Relaxed structures from a DFT study of an adlayer of atomic Br on Si-terminated Mo3Si(110)

They can include metastable forms and reference structures, such as a clean host or a free molecule. Learned potentials proposed many of the starting structures, and made any amorphous part.

A slab (Br13Mo48Si24), relaxed in rev-vdW-DF2 with the first 32 atoms held:
85
Lattice="11.9807 0 0 -3.9936 11.2955 0 0 0 22.5" pbc="T T F"
Si 5.99 0 6
Si 9.984 1.412 6
Si 1.997 2.824 6
Si 5.99 4.236 6
Si -1.997 5.648 6
Si 1.997 7.06 6
Si 5.99 8.472 6
Si -1.997 9.884 6
Mo 0.499 0.706 6.865
Mo 3.494 0.706 6.865
Mo -0.499 3.53 6.865
Mo 8.486 3.53 6.865
Mo 4.493 6.354 6.865
Mo 7.488 6.354 6.865
Mo 0.499 9.178 6.865
Mo 3.494 9.178 6.865
Mo 7.987 0.706 7.729
Mo 5.99 2.118 7.729
Mo 3.994 3.53 7.729
Mo 1.997 4.942 7.729
Mo 0 6.354 7.729
Mo -1.997 7.766 7.729
Mo 7.987 9.178 7.729
Mo 5.99 10.589 7.729
Mo 1.498 2.118 8.594
Mo 10.483 2.118 8.594
Mo 6.489 4.942 8.594
Mo 9.485 4.942 8.594
Mo 2.496 7.766 8.594
Mo 5.491 7.766 8.594
Mo -1.498 10.589 8.594
Mo 1.498 10.589 8.594
Si 4.009 1.433 9.418
Si 0.022 4.247 9.42
Si 4.013 5.625 9.403
Si 7.969 7.082 9.402
Si -0.023 8.461 9.419
Si 7.971 11.275 9.418
Si 7.98 2.808 9.451
Si 4.001 9.899 9.453
Mo 2.583 3.613 10.335
Mo 1.452 6.308 10.313
Mo -1.451 6.399 10.314
Mo -2.584 9.095 10.335
Mo 9.433 0.654 10.423
Mo 6.54 0.759 10.424
Mo 5.468 3.418 10.414
Mo 6.513 9.29 10.415
Mo 1.997 0.707 11.102
Mo 0.013 2.124 11.061
Mo 10.006 3.561 11.121
Mo 8.025 4.952 11.094
Mo 5.991 6.356 11.059
Mo 3.955 7.757 11.095
Mo 1.974 9.146 11.121
Mo -0.012 10.584 11.06
Mo 0.431 4.863 12.028
Mo -0.43 7.846 12.025
Mo 7.69 2.215 12.149
Mo 3.623 5.237 12.064
Mo 8.356 7.472 12.065
Mo 4.343 1.866 12.17
Mo 4.292 10.495 12.151
Mo 7.639 10.841 12.171
Si 1.987 2.797 12.613
Si -1.985 9.913 12.611
Si 5.949 4.37 12.687
Si 6.033 8.34 12.69
Si -1.896 5.662 12.848
Si 10.257 1.664 12.863
Si 1.89 7.042 12.851
Si 1.721 11.042 12.865
Br 7.981 0.707 14.178
Br 7.324 3.787 14.437
Br 4.655 8.921 14.439
Br 1.184 3.843 14.478
Br 4.359 5.356 14.538
Br 7.616 7.351 14.54
Br -1.187 8.858 14.473
Br 4.135 2.012 14.66
Br 7.853 10.699 14.662
Br 10.415 2.246 15.126
Br 1.558 10.455 15.127
Br -1.742 5.559 15.163
Br 1.741 7.147 15.169

A slab (Br13Mo48Si24), relaxed in rev-vdW-DF2 with the first 32 atoms held:
85
Lattice="11.9807 0 0 -3.9936 11.2955 0 0 0 22.5" pbc="T T F"
Si 5.99 0 6
Si 9.984 1.412 6
Si 1.997 2.824 6
Si 5.99 4.236 6
Si -1.997 5.648 6
Si 1.997 7.06 6
Si 5.99 8.472 6
Si -1.997 9.884 6
Mo 0.499 0.706 6.865
Mo 3.494 0.706 6.865
Mo -0.499 3.53 6.865
Mo 8.486 3.53 6.865
Mo 4.493 6.354 6.865
Mo 7.488 6.354 6.865
Mo 0.499 9.178 6.865
Mo 3.494 9.178 6.865
Mo 7.987 0.706 7.729
Mo 5.99 2.118 7.729
Mo 3.994 3.53 7.729
Mo 1.997 4.942 7.729
Mo 0 6.354 7.729
Mo -1.997 7.766 7.729
Mo 7.987 9.178 7.729
Mo 5.99 10.589 7.729
Mo 1.498 2.118 8.594
Mo 10.483 2.118 8.594
Mo 6.489 4.942 8.594
Mo 9.485 4.942 8.594
Mo 2.496 7.766 8.594
Mo 5.491 7.766 8.594
Mo -1.498 10.589 8.594
Mo 1.498 10.589 8.594
Si 3.993 1.431 9.411
Si 0.021 4.238 9.419
Si 3.994 5.62 9.409
Si 7.964 7.078 9.402
Si -0.02 8.456 9.424
Si 4.006 9.898 9.442
Si 7.963 11.276 9.42
Si 7.99 2.803 9.461
Mo 1.455 6.307 10.319
Mo -1.451 6.394 10.316
Mo -2.581 9.09 10.323
Mo 9.444 0.657 10.432
Mo 6.551 0.762 10.392
Mo 5.471 3.425 10.353
Mo 2.563 3.616 10.388
Mo 6.51 9.274 10.425
Mo 1.983 0.688 11.076
Mo 0.022 2.123 11.097
Mo 10.008 3.556 11.148
Mo 8.024 4.938 11.094
Mo 5.979 6.329 11.065
Mo 3.954 7.745 11.097
Mo 1.977 9.16 11.121
Mo -0.01 10.577 11.053
Mo 4.381 1.879 12.04
Mo 0.41 4.863 12.032
Mo 8.372 7.483 12.03
Mo -0.437 7.848 12.029
Mo 3.669 5.223 12.117
Mo 4.287 10.457 12.119
Mo 7.661 2.19 12.177
Mo 7.634 10.837 12.172
Si -1.992 9.912 12.608
Si 1.972 2.772 12.706
Si 5.988 4.29 12.652
Si 6.027 8.318 12.711
Si 1.913 7.09 12.829
Si 1.769 11.159 12.825
Si 10.28 1.704 12.93
Si -1.921 5.676 12.861
Br 8.261 0.671 14.165
Br 1.014 4.175 14.442
Br 4.595 8.88 14.438
Br 3.352 1.774 14.483
Br 7.143 3.655 14.541
Br 7.543 7.349 14.49
Br -1.163 8.939 14.5
Br 4.204 5.256 14.616
Br 7.782 10.672 14.658
Br 1.723 7.36 15.13
Br 1.582 10.829 15.138
Br 10.557 2.32 15.199
Br -1.891 5.606 15.184

A slab (Br14Mo48Si24), relaxed in rev-vdW-DF2 with the first 32 atoms held:
86
Lattice="11.9807 0 0 -3.9936 11.2955 0 0 0 22.5" pbc="T T F"
Si 5.99 0 6
Si 9.984 1.412 6
Si 1.997 2.824 6
Si 5.99 4.236 6
Si -1.997 5.648 6
Si 1.997 7.06 6
Si 5.99 8.472 6
Si -1.997 9.884 6
Mo 0.499 0.706 6.865
Mo 3.494 0.706 6.865
Mo -0.499 3.53 6.865
Mo 8.486 3.53 6.865
Mo 4.493 6.354 6.865
Mo 7.488 6.354 6.865
Mo 0.499 9.178 6.865
Mo 3.494 9.178 6.865
Mo 7.987 0.706 7.729
Mo 5.99 2.118 7.729
Mo 3.994 3.53 7.729
Mo 1.997 4.942 7.729
Mo 0 6.354 7.729
Mo -1.997 7.766 7.729
Mo 7.987 9.178 7.729
Mo 5.99 10.589 7.729
Mo 1.498 2.118 8.594
Mo 10.483 2.118 8.594
Mo 6.489 4.942 8.594
Mo 9.485 4.942 8.594
Mo 2.496 7.766 8.594
Mo 5.491 7.766 8.594
Mo -1.498 10.589 8.594
Mo 1.498 10.589 8.594
Si 3.997 1.412 9.402
Si 7.959 2.793 9.429
Si 0.028 4.266 9.429
Si 3.99 5.647 9.403
Si 7.99 7.075 9.425
Si 7.985 11.28 9.425
Si -0.005 8.488 9.483
Si 3.999 9.867 9.483
Mo 9.444 0.646 10.328
Mo -1.457 6.414 10.328
Mo 6.524 0.737 10.396
Mo 5.408 3.426 10.352
Mo 2.579 3.634 10.352
Mo 1.463 6.322 10.396
Mo -2.551 9.105 10.357
Mo 6.544 9.25 10.357
Mo 1.965 0.772 11.055
Mo -0.01 2.152 11.055
Mo 9.984 3.529 11.095
Mo 7.997 4.907 11.054
Mo 6.022 6.288 11.055
Mo 4.04 7.732 11.158
Mo 1.997 9.177 11.165
Mo -0.047 10.622 11.158
Mo 4.303 1.917 12.141
Mo 7.615 2.165 12.075
Mo 0.372 4.894 12.075
Mo 3.683 5.142 12.141
Mo 8.455 7.533 12.147
Mo -0.484 7.791 12.107
Mo 4.477 10.565 12.108
Mo 7.518 10.821 12.148
Si 1.983 2.811 12.644
Si 6.004 4.249 12.644
Si 6.013 8.306 12.668
Si -2.02 10.047 12.667
Si 10.075 1.611 12.808
Si 9.892 5.448 12.808
Si 2.819 7.962 13.266
Si 1.175 10.391 13.266
Br 7.068 0.391 14.037
Br 0.919 6.667 14.037
Br -2.029 8.248 14.254
Br 6.022 10.106 14.255
Br 1.08 0.04 14.498
Br 6.907 7.019 14.499
Br 4.148 1.885 14.628
Br 0.925 3.416 14.581
Br 7.062 3.642 14.58
Br 3.838 5.172 14.628
Br 10.001 1.82 15.152
Br 9.966 5.239 15.15
Br 3.501 8.404 15.411
Br 0.492 9.949 15.411

A slab (Br14Mo48Si24), relaxed in rev-vdW-DF2 with the first 32 atoms held:
86
Lattice="11.9807 0 0 -3.9936 11.2955 0 0 0 22.5" pbc="T T F"
Si 5.99 0 6
Si 9.984 1.412 6
Si 1.997 2.824 6
Si 5.99 4.236 6
Si -1.997 5.648 6
Si 1.997 7.06 6
Si 5.99 8.472 6
Si -1.997 9.884 6
Mo 0.499 0.706 6.865
Mo 3.494 0.706 6.865
Mo -0.499 3.53 6.865
Mo 8.486 3.53 6.865
Mo 4.493 6.354 6.865
Mo 7.488 6.354 6.865
Mo 0.499 9.178 6.865
Mo 3.494 9.178 6.865
Mo 7.987 0.706 7.729
Mo 5.99 2.118 7.729
Mo 3.994 3.53 7.729
Mo 1.997 4.942 7.729
Mo 0 6.354 7.729
Mo -1.997 7.766 7.729
Mo 7.987 9.178 7.729
Mo 5.99 10.589 7.729
Mo 1.498 2.118 8.594
Mo 10.483 2.118 8.594
Mo 6.489 4.942 8.594
Mo 9.485 4.942 8.594
Mo 2.496 7.766 8.594
Mo 5.491 7.766 8.594
Mo -1.498 10.589 8.594
Mo 1.498 10.589 8.594
Si 3.992 1.43 9.412
Si 7.995 2.831 9.444
Si -0.018 4.254 9.421
Si 0 8.456 9.402
Si 4.013 9.867 9.44
Si 7.968 11.264 9.434
Si 4.006 5.69 9.467
Si 7.972 7.05 9.517
Mo 9.451 0.632 10.314
Mo 6.521 0.77 10.298
Mo 5.442 3.478 10.311
Mo 2.551 3.636 10.305
Mo 1.459 6.271 10.304
Mo -1.455 6.426 10.322
Mo -2.544 9.122 10.339
Mo 6.527 9.187 10.425
Mo 0.056 2.15 11.043
Mo 2.008 0.695 11.061
Mo 1.997 9.217 11.067
Mo -0.018 10.592 11.089
Mo 9.993 3.487 11.169
Mo 7.96 4.902 11.164
Mo 5.979 6.309 11.233
Mo 3.989 7.814 11.237
Mo 4.378 1.964 12.027
Mo 7.48 2.153 12.011
Mo -0.356 8.011 12.013
Mo 3.613 5.102 12.146
Mo 4.323 10.638 12.119
Mo 7.649 10.693 12.108
Mo 0.409 4.747 12.151
Mo 8.556 7.701 12.228
Si 1.994 2.82 12.64
Si 10.184 1.381 12.657
Si 1.933 6.957 12.655
Si -1.745 5.897 12.767
Si -1.912 9.941 12.839
Si 1.814 11.266 12.793
Si 5.787 3.917 12.9
Br 8.959 4.079 13.647
Br 6.607 6.757 13.708
Br 4.21 8.733 13.844
Si 6.683 9.231 13.78
Br 8.418 0.94 14.294
Br -0.257 0.976 14.462
Br 3.178 2.143 14.513
Br 0.859 7.91 14.481
Br 0.242 4.458 14.709
Br 3.507 5.571 14.672
Br -2.401 7.048 14.801
Br -1.694 10.248 15.114
Br 1.648 11.107 15.112
Br 6.225 3.809 15.242
Br 6.771 9.26 16.05

A slab (Br14Mo48Si24), relaxed in rev-vdW-DF2 with the first 32 atoms held:
86
Lattice="11.9807 0 0 -3.9936 11.2955 0 0 0 22.5" pbc="T T F"
Si 5.99 0 6
Si 9.984 1.412 6
Si 1.997 2.824 6
Si 5.99 4.236 6
Si -1.997 5.648 6
Si 1.997 7.06 6
Si 5.99 8.472 6
Si -1.997 9.884 6
Mo 0.499 0.706 6.865
Mo 3.494 0.706 6.865
Mo -0.499 3.53 6.865
Mo 8.486 3.53 6.865
Mo 4.493 6.354 6.865
Mo 7.488 6.354 6.865
Mo 0.499 9.178 6.865
Mo 3.494 9.178 6.865
Mo 7.987 0.706 7.729
Mo 5.99 2.118 7.729
Mo 3.994 3.53 7.729
Mo 1.997 4.942 7.729
Mo 0 6.354 7.729
Mo -1.997 7.766 7.729
Mo 7.987 9.178 7.729
Mo 5.99 10.589 7.729
Mo 1.498 2.118 8.594
Mo 10.483 2.118 8.594
Mo 6.489 4.942 8.594
Mo 9.485 4.942 8.594
Mo 2.496 7.766 8.594
Mo 5.491 7.766 8.594
Mo -1.498 10.589 8.594
Mo 1.498 10.589 8.594
Si 4.015 1.432 9.446
Si 7.961 2.811 9.409
Si 0.024 4.261 9.412
Si 8.007 7.074 9.397
Si -0.008 8.435 9.45
Si 3.974 9.872 9.429
Si 7.965 11.29 9.414
Si 3.994 5.661 9.46
Mo 9.387 0.624 10.314
Mo -2.551 9.131 10.316
Mo 6.518 9.233 10.302
Mo 6.512 0.8 10.393
Mo 5.464 3.489 10.408
Mo 2.557 3.583 10.363
Mo 1.474 6.273 10.428
Mo -1.447 6.391 10.39
Mo 0 2.12 11.046
Mo 9.997 3.486 11.049
Mo 1.995 0.706 11.091
Mo 8.068 4.954 11.084
Mo 6.064 6.387 11.095
Mo 1.985 9.146 11.073
Mo -0.034 10.573 11.084
Mo 4.044 7.758 11.231
Mo 8.436 7.667 12.002
Mo 7.563 10.701 12.014
Mo 7.601 2.32 12.149
Mo 3.749 4.943 12.098
Mo 4.388 10.335 12.075
Mo 4.291 2.099 12.159
Mo 0.425 4.766 12.156
Mo -0.595 8.005 12.163
Si 9.97 1.442 12.608
Si 2.059 11.151 12.67
Si 1.769 2.606 12.813
Si 1.704 7.125 12.805
Si -2.077 10.046 12.822
Si 6.357 4.516 12.871
Si 9.971 5.179 12.939
Si 6.218 8.608 12.868
Br 3.802 6.941 13.876
Br -2.288 7.175 14.213
Br 4.234 3.656 14.261
Br 4.606 0.485 14.352
Br 10.83 0.477 14.479
Br 7.478 2.112 14.617
Br 1.038 5.31 14.591
Br 0.735 8.491 14.553
Br 3.725 10.213 14.565
Br 10.056 4.024 14.982
Br 6.807 5.33 14.979
Br 1.584 2.176 15.076
Br 6.407 8.524 15.212
Br -2.175 10.141 15.169

A slab (Br14Mo48Si24), relaxed in rev-vdW-DF2 with the first 32 atoms held:
86
Lattice="11.9807 0 0 -3.9936 11.2955 0 0 0 22.5" pbc="T T F"
Si 5.99 0 6
Si 9.984 1.412 6
Si 1.997 2.824 6
Si 5.99 4.236 6
Si -1.997 5.648 6
Si 1.997 7.06 6
Si 5.99 8.472 6
Si -1.997 9.884 6
Mo 0.499 0.706 6.865
Mo 3.494 0.706 6.865
Mo -0.499 3.53 6.865
Mo 8.486 3.53 6.865
Mo 4.493 6.354 6.865
Mo 7.488 6.354 6.865
Mo 0.499 9.178 6.865
Mo 3.494 9.178 6.865
Mo 7.987 0.706 7.729
Mo 5.99 2.118 7.729
Mo 3.994 3.53 7.729
Mo 1.997 4.942 7.729
Mo 0 6.354 7.729
Mo -1.997 7.766 7.729
Mo 7.987 9.178 7.729
Mo 5.99 10.589 7.729
Mo 1.498 2.118 8.594
Mo 10.483 2.118 8.594
Mo 6.489 4.942 8.594
Mo 9.485 4.942 8.594
Mo 2.496 7.766 8.594
Mo 5.491 7.766 8.594
Mo -1.498 10.589 8.594
Mo 1.498 10.589 8.594
Si 7.983 2.794 9.445
Si 0.015 4.237 9.382
Si 3.999 5.634 9.407
Si 7.971 7.095 9.422
Si -0.02 8.443 9.419
Si 4.005 9.91 9.426
Si 3.975 1.396 9.45
Si 7.981 11.28 9.463
Mo 5.459 3.432 10.334
Mo 2.587 3.603 10.343
Mo 1.461 6.257 10.291
Mo -1.463 6.4 10.306
Mo -2.551 9.117 10.337
Mo 9.432 0.655 10.427
Mo 6.52 0.771 10.423
Mo 6.5 9.283 10.43
Mo -0.002 2.145 11.03
Mo 9.989 3.566 11.115
Mo 8.006 4.932 11.073
Mo 5.983 6.336 11.06
Mo 3.987 7.784 11.07
Mo 1.963 9.177 11.052
Mo -0.077 10.546 11.122
Mo 1.977 0.67 11.215
Mo 0.354 4.773 11.999
Mo 8.437 7.541 12.028
Mo -0.392 7.809 12.034
Mo 4.41 1.971 12.132
Mo 4.218 10.49 12.115
Mo 7.678 2.237 12.158
Mo 3.705 5.238 12.15
Mo 7.527 10.811 12.282
Si 5.99 4.291 12.639
Si 2.029 7.07 12.612
Si 2.08 2.987 12.69
Si 6.049 8.354 12.747
Si -1.938 5.68 12.847
Si 1.694 11.081 12.837
Si 10.224 1.709 12.87
Si -2.021 9.495 12.911
Br 1.34 0.928 13.799
Br 8.037 0.703 14.169
Br 4.23 8.792 14.256
Br 7.346 7.245 14.437
Br 7.174 3.79 14.53
Br 1.049 4.212 14.465
Br 0.817 7.524 14.514
Br 4.147 2.201 14.66
Br 4.065 5.541 14.671
Br 6.968 10.41 14.742
Br 10.476 2.344 15.113
Br 1.479 10.614 15.111
Br -1.967 5.661 15.177
Br -1.806 9.498 15.225

A slab (Br15Mo48Si24), relaxed in rev-vdW-DF2 with the first 32 atoms held:
87
Lattice="11.9807 0 0 -3.9936 11.2955 0 0 0 22.5" pbc="T T F"
Si 5.99 0 6
Si 9.984 1.412 6
Si 1.997 2.824 6
Si 5.99 4.236 6
Si -1.997 5.648 6
Si 1.997 7.06 6
Si 5.99 8.472 6
Si -1.997 9.884 6
Mo 0.499 0.706 6.865
Mo 3.494 0.706 6.865
Mo -0.499 3.53 6.865
Mo 8.486 3.53 6.865
Mo 4.493 6.354 6.865
Mo 7.488 6.354 6.865
Mo 0.499 9.178 6.865
Mo 3.494 9.178 6.865
Mo 7.987 0.706 7.729
Mo 5.99 2.118 7.729
Mo 3.994 3.53 7.729
Mo 1.997 4.942 7.729
Mo 0 6.354 7.729
Mo -1.997 7.766 7.729
Mo 7.987 9.178 7.729
Mo 5.99 10.589 7.729
Mo 1.498 2.118 8.594
Mo 10.483 2.118 8.594
Mo 6.489 4.942 8.594
Mo 9.485 4.942 8.594
Mo 2.496 7.766 8.594
Mo 5.491 7.766 8.594
Mo -1.498 10.589 8.594
Mo 1.498 10.589 8.594
Si -0.003 4.212 9.443
Si 3.974 5.619 9.419
Si -0.016 8.444 9.441
Si 4.002 9.869 9.387
Si 0.002 0.007 9.454
Si 3.963 1.438 9.452
Si 7.992 2.827 9.457
Si 7.999 7.054 9.464
Mo 9.411 0.584 10.29
Mo 6.503 0.771 10.304
Mo 5.445 3.471 10.324
Mo 1.451 6.265 10.318
Mo -2.522 9.138 10.315
Mo 6.545 9.233 10.346
Mo 2.509 3.603 10.424
Mo -1.469 6.376 10.402
Mo -0.032 2.095 11.146
Mo 9.998 3.479 11.11
Mo 6.014 6.324 11.108
Mo 3.992 7.77 11.06
Mo 1.991 9.214 11.053
Mo 0.008 10.632 11.136
Mo 2.001 0.67 11.174
Mo 7.95 4.916 11.159
Mo 7.486 2.15 12.031
Mo -0.355 7.934 12.045
Mo 4.255 10.354 12.04
Mo 4.475 2.023 12.095
Mo 0.338 4.928 12.092
Mo 8.469 7.686 12.063
Mo 3.738 5.274 12.175
Mo 7.573 10.633 12.167
Si 9.896 1.274 12.595
Si 2.059 7.106 12.651
Si 5.934 8.445 12.731
Si 5.963 0.039 12.868
Si 2.273 3.235 12.897
Si 5.997 4.148 12.858
Si -1.923 9.8 12.854
Br 9.354 4.417 13.417
Si -1.753 6.61 13.536
Br 0.91 1.476 13.575
Br 7.178 7.322 14.403
Br 4.302 9.278 14.444
Br 1.039 8.041 14.479
Br 8.773 1.568 14.565
Br 3.738 2.301 14.618
Br 0.611 4.515 14.613
Br 3.754 5.783 14.663
Br 7.236 10.514 14.682
Br 6.547 4.116 15.132
Br -1.505 10.171 15.067
Br 1.845 11.25 15.193
Br -1.852 6.59 15.813
Br -0.023 1.819 16.524

A slab (Br15Mo48Si24), relaxed in rev-vdW-DF2 with the first 32 atoms held:
87
Lattice="11.9807 0 0 -3.9936 11.2955 0 0 0 22.5" pbc="T T F"
Si 5.99 0 6
Si 9.984 1.412 6
Si 1.997 2.824 6
Si 5.99 4.236 6
Si -1.997 5.648 6
Si 1.997 7.06 6
Si 5.99 8.472 6
Si -1.997 9.884 6
Mo 0.499 0.706 6.865
Mo 3.494 0.706 6.865
Mo -0.499 3.53 6.865
Mo 8.486 3.53 6.865
Mo 4.493 6.354 6.865
Mo 7.488 6.354 6.865
Mo 0.499 9.178 6.865
Mo 3.494 9.178 6.865
Mo 7.987 0.706 7.729
Mo 5.99 2.118 7.729
Mo 3.994 3.53 7.729
Mo 1.997 4.942 7.729
Mo 0 6.354 7.729
Mo -1.997 7.766 7.729
Mo 7.987 9.178 7.729
Mo 5.99 10.589 7.729
Mo 1.498 2.118 8.594
Mo 10.483 2.118 8.594
Mo 6.489 4.942 8.594
Mo 9.485 4.942 8.594
Mo 2.496 7.766 8.594
Mo 5.491 7.766 8.594
Mo -1.498 10.589 8.594
Mo 1.498 10.589 8.594
Si 4.032 1.459 9.437
Si 7.98 2.84 9.45
Si 0.05 4.302 9.421
Si 3.982 5.629 9.409
Si 7.994 7.091 9.417
Si 4.011 9.882 9.399
Si 7.97 11.277 9.432
Si 0.005 8.492 9.451
Mo 9.433 0.634 10.342
Mo 6.54 0.757 10.314
Mo 2.549 3.596 10.319
Mo -1.463 6.458 10.282
Mo -2.571 9.136 10.408
Mo 6.539 9.242 10.403
Mo 5.463 3.482 10.511
Mo 1.473 6.305 10.485
Mo 5.987 6.375 11.047
Mo 4.011 7.758 11.039
Mo 1.992 0.702 11.066
Mo 0.028 2.133 11.065
Mo 10.021 3.618 11.062
Mo 8.068 5.024 11.101
Mo 2.029 9.252 11.09
Mo 0.044 10.624 11.129
Mo 7.519 2.212 12.044
Mo 4.404 10.414 12.018
Mo 3.531 4.953 12.134
Mo -0.374 7.815 12.071
Mo 4.326 1.868 12.199
Mo 0.351 4.667 12.19
Mo 8.325 7.615 12.153
Mo 7.459 10.828 12.168
Si 10.055 1.615 12.607
Si 1.987 2.774 12.658
Si -1.922 5.726 12.724
Si -1.849 9.865 12.718
Si 6.036 0.033 12.835
Si 5.817 8.224 12.801
Br 6.333 4.446 12.997
Br 2.103 7.272 12.969
Br 5.812 10.476 14.256
Br 8.767 2.207 14.448
Br -2.964 11.151 14.356
Br -0.618 8.716 14.542
Br 8.109 7.806 14.64
Si 4.437 2.274 14.776
Si 0.071 4.706 14.789
Br 4.865 7.434 14.809
Br 3.496 4.477 14.898
Br 2.316 10.583 15.016
Br 9.845 5.307 15.348
Br 0.165 2.773 15.981
Br 6.183 2.927 16.141
Br 1.035 6.224 16.219
Br 3.354 1.093 16.364

A slab (Br15Mo48Si24), relaxed in rev-vdW-DF2 with the first 32 atoms held:
87
Lattice="11.9807 0 0 -3.9936 11.2955 0 0 0 22.5" pbc="T T F"
Si 5.99 0 6
Si 9.984 1.412 6
Si 1.997 2.824 6
Si 5.99 4.236 6
Si -1.997 5.648 6
Si 1.997 7.06 6
Si 5.99 8.472 6
Si -1.997 9.884 6
Mo 0.499 0.706 6.865
Mo 3.494 0.706 6.865
Mo -0.499 3.53 6.865
Mo 8.486 3.53 6.865
Mo 4.493 6.354 6.865
Mo 7.488 6.354 6.865
Mo 0.499 9.178 6.865
Mo 3.494 9.178 6.865
Mo 7.987 0.706 7.729
Mo 5.99 2.118 7.729
Mo 3.994 3.53 7.729
Mo 1.997 4.942 7.729
Mo 0 6.354 7.729
Mo -1.997 7.766 7.729
Mo 7.987 9.178 7.729
Mo 5.99 10.589 7.729
Mo 1.498 2.118 8.594
Mo 10.483 2.118 8.594
Mo 6.489 4.942 8.594
Mo 9.485 4.942 8.594
Mo 2.496 7.766 8.594
Mo 5.491 7.766 8.594
Mo -1.498 10.589 8.594
Mo 1.498 10.589 8.594
Si 7.964 2.816 9.431
Si 0.039 4.265 9.419
Si 3.984 5.633 9.429
Si 7.99 7.06 9.446
Si -0.001 8.481 9.439
Si 4.005 9.89 9.364
Si 7.966 11.272 9.442
Si 3.994 1.434 9.461
Mo 9.426 0.622 10.322
Mo 6.5 0.754 10.305
Mo -1.432 6.416 10.335
Mo 5.456 3.501 10.409
Mo 2.529 3.612 10.433
Mo 1.489 6.3 10.408
Mo -2.54 9.103 10.394
Mo 6.543 9.229 10.364
Mo 0.006 2.124 11.049
Mo 9.987 3.565 11.024
Mo 1.976 0.658 11.064
Mo 8.005 4.93 11.092
Mo 5.985 6.347 11.092
Mo 4.06 7.781 11.084
Mo 2.035 9.203 11.075
Mo 0.032 10.552 11.212
Mo 4.338 10.398 11.979
Mo 4.416 1.913 12.091
Mo 7.557 2.176 12.054
Mo 0.316 4.857 12.125
Mo -0.284 7.774 12.079
Mo 3.584 5.114 12.16
Mo 8.423 7.653 12.167
Mo 7.324 10.805 12.287
Si 10.044 1.631 12.607
Si 2.009 2.599 12.722
Si -2.323 10.015 12.744
Si 9.902 5.471 12.779
Si 2.322 7.34 12.84
Si 5.971 8.348 12.845
Si 6.132 0.075 12.86
Br 6.832 5.423 13.36
Si 5.814 3.267 13.58
Br -0.322 9.722 13.905
Br 0.263 6.439 14.207
Br 5.439 10.481 14.242
Br 0.435 3.254 14.369
Br 8.76 2.154 14.467
Br 3.403 1.676 14.569
Br 3.389 5.032 14.632
Br 8.968 8.035 14.612
Br -3.437 11.207 14.692
Br 2.633 8.261 14.924
Br 9.63 5.05 15.138
Br 6.152 0.083 15.228
Br 5.777 7.569 15.182
Br 6.08 3.482 15.865

A slab (Br16Mo48Si24), relaxed in rev-vdW-DF2 with the first 32 atoms held:
88
Lattice="11.9807 0 0 -3.9936 11.2955 0 0 0 22.5" pbc="T T F"
Si 5.99 0 6
Si 9.984 1.412 6
Si 1.997 2.824 6
Si 5.99 4.236 6
Si -1.997 5.648 6
Si 1.997 7.06 6
Si 5.99 8.472 6
Si -1.997 9.884 6
Mo 0.499 0.706 6.865
Mo 3.494 0.706 6.865
Mo -0.499 3.53 6.865
Mo 8.486 3.53 6.865
Mo 4.493 6.354 6.865
Mo 7.488 6.354 6.865
Mo 0.499 9.178 6.865
Mo 3.494 9.178 6.865
Mo 7.987 0.706 7.729
Mo 5.99 2.118 7.729
Mo 3.994 3.53 7.729
Mo 1.997 4.942 7.729
Mo 0 6.354 7.729
Mo -1.997 7.766 7.729
Mo 7.987 9.178 7.729
Mo 5.99 10.589 7.729
Mo 1.498 2.118 8.594
Mo 10.483 2.118 8.594
Mo 6.489 4.942 8.594
Mo 9.485 4.942 8.594
Mo 2.496 7.766 8.594
Mo 5.491 7.766 8.594
Mo -1.498 10.589 8.594
Mo 1.498 10.589 8.594
Si 7.993 2.826 9.419
Si 0.004 4.217 9.443
Si 3.992 5.661 9.427
Si 7.991 7.063 9.411
Si 3.976 9.877 9.442
Si 0.015 0.024 9.458
Si 3.998 1.421 9.467
Si 0.016 8.491 9.458
Mo 9.432 0.617 10.303
Mo 6.524 0.799 10.304
Mo 5.452 3.48 10.317
Mo 2.57 3.595 10.306
Mo 1.43 6.272 10.307
Mo -1.47 6.42 10.306
Mo -2.549 9.101 10.291
Mo 6.545 9.224 10.301
Mo 9.976 3.558 11.103
Mo 8.002 4.958 11.112
Mo 5.997 6.379 11.116
Mo 4.021 7.776 11.128
Mo 2.011 0.773 11.167
Mo 0.041 2.131 11.188
Mo 1.992 9.227 11.176
Mo 0.058 10.626 11.166
Mo 7.577 2.325 12.082
Mo 3.649 5.092 12.086
Mo -0.483 7.89 12.06
Mo 4.386 10.39 12.148
Mo 7.6 10.644 12.052
Mo 0.322 4.747 12.165
Mo 8.332 7.539 12.155
Mo 4.485 2.1 12.281
Si 9.805 1.193 12.645
Si 1.805 6.79 12.657
Si -2.204 9.595 12.702
Si 6.149 0.197 12.832
Si 2.139 3.035 12.835
Si 6.061 4.344 12.782
Si 9.934 5.646 12.819
Si 6.032 8.444 12.818
Br 3.118 0.161 13.531
Br -0.79 2.719 13.728
Br 2.886 8.604 13.66
Br 7.892 2.5 14.558
Br 3.717 5.46 14.563
Br 0.775 5.63 14.573
Br 8.481 7.734 14.605
Br -0.432 8.474 14.624
Br -3.821 10.869 14.622
Br 5.077 11.102 14.554
Br 4.785 2.519 14.755
Br 6.609 5.12 14.988
Br 9.826 5.072 15.226
Br 5.519 8.156 15.219
Br 1.876 10.962 15.234
Br 1.77 2.59 15.266
